Relaxed structures: PtS2 on SnSe2

In the stack, the two sheets are strained by up to about 3% to share a cell.

The stack (Pt16S32Se26Sn13), relaxed in r2SCAN+rVV10:
87
Lattice="13.9389 0 0 -6.9694 12.0714 0 0 0 23.062" pbc="T T F"
Se 11.798 0.618 7.013
Se 1.606 1.544 7.014
Se 5.357 2.475 7.013
Se 9.113 3.404 7.013
Se -1.073 4.332 7.015
Se 2.679 5.26 7.015
Se 6.434 6.191 7.013
Se -3.754 7.122 7.014
Se -0.001 8.049 7.017
Se 3.755 8.976 7.015
Se 7.505 9.906 7.014
Se -2.683 10.834 7.014
Se 1.073 11.762 7.014
Sn 3.749 0.928 8.578
Sn 7.505 1.856 8.574
Sn 11.259 2.784 8.575
Sn 1.071 3.712 8.581
Sn 4.822 4.642 8.577
Sn 8.578 5.573 8.575
Sn -1.609 6.501 8.581
Sn 2.145 7.427 8.583
Sn 5.898 8.357 8.58
Sn -4.29 9.288 8.58
Sn -0.537 10.215 8.581
Sn 3.219 11.141 8.578
Sn 6.969 12.069 8.582
Se 5.902 0.299 10.143
Se 9.659 1.242 10.138
Se -0.531 2.173 10.149
Se 3.216 3.086 10.148
Se 6.963 4.019 10.132
Se 10.718 4.962 10.14
Se 4.282 6.805 10.149
Se 8.03 7.74 10.147
Se 1.614 9.593 10.149
Se 0.535 5.883 10.151
Se -2.147 8.668 10.15
Se 5.362 10.527 10.151
Se -4.826 11.449 10.153
S 2.053 1.18 13.541
S 12.503 1.171 13.546
S 0.311 4.192 13.542
S 3.799 4.202 13.548
S -1.429 7.207 13.542
S 2.054 7.213 13.539
S 5.543 7.214 13.547
S 9.03 7.207 13.55
S -3.173 10.23 13.541
S 0.306 10.231 13.544
S 3.791 10.228 13.543
S 7.281 10.228 13.54
S 5.536 1.185 13.554
S 9.015 1.175 13.56
S 7.284 4.197 13.564
S 10.766 4.186 13.557
Pt 0.311 0.17 14.81
Pt 3.793 0.171 14.813
Pt 7.277 0.17 14.819
Pt 10.764 0.169 14.816
Pt -1.43 3.185 14.816
Pt 2.054 3.189 14.812
Pt 5.537 3.191 14.821
Pt 9.023 3.187 14.825
Pt -3.172 6.204 14.817
Pt 0.311 6.205 14.811
Pt 3.796 6.209 14.814
Pt 7.282 6.208 14.82
Pt -4.916 9.224 14.811
Pt -1.433 9.223 14.812
Pt 2.051 9.224 14.812
Pt 5.538 9.226 14.811
S 0.314 2.181 16.083
S 3.793 2.182 16.085
S 7.277 2.182 16.09
S 10.767 2.179 16.088
S -1.428 5.198 16.085
S 2.054 5.201 16.084
S 5.536 5.205 16.087
S 9.024 5.202 16.089
S -3.175 8.218 16.084
S 0.309 8.217 16.084
S 3.794 8.222 16.084
S 7.28 8.223 16.084
S -4.918 11.235 16.082
S -1.437 11.232 16.085
S 2.05 11.234 16.086
S 5.538 11.237 16.083
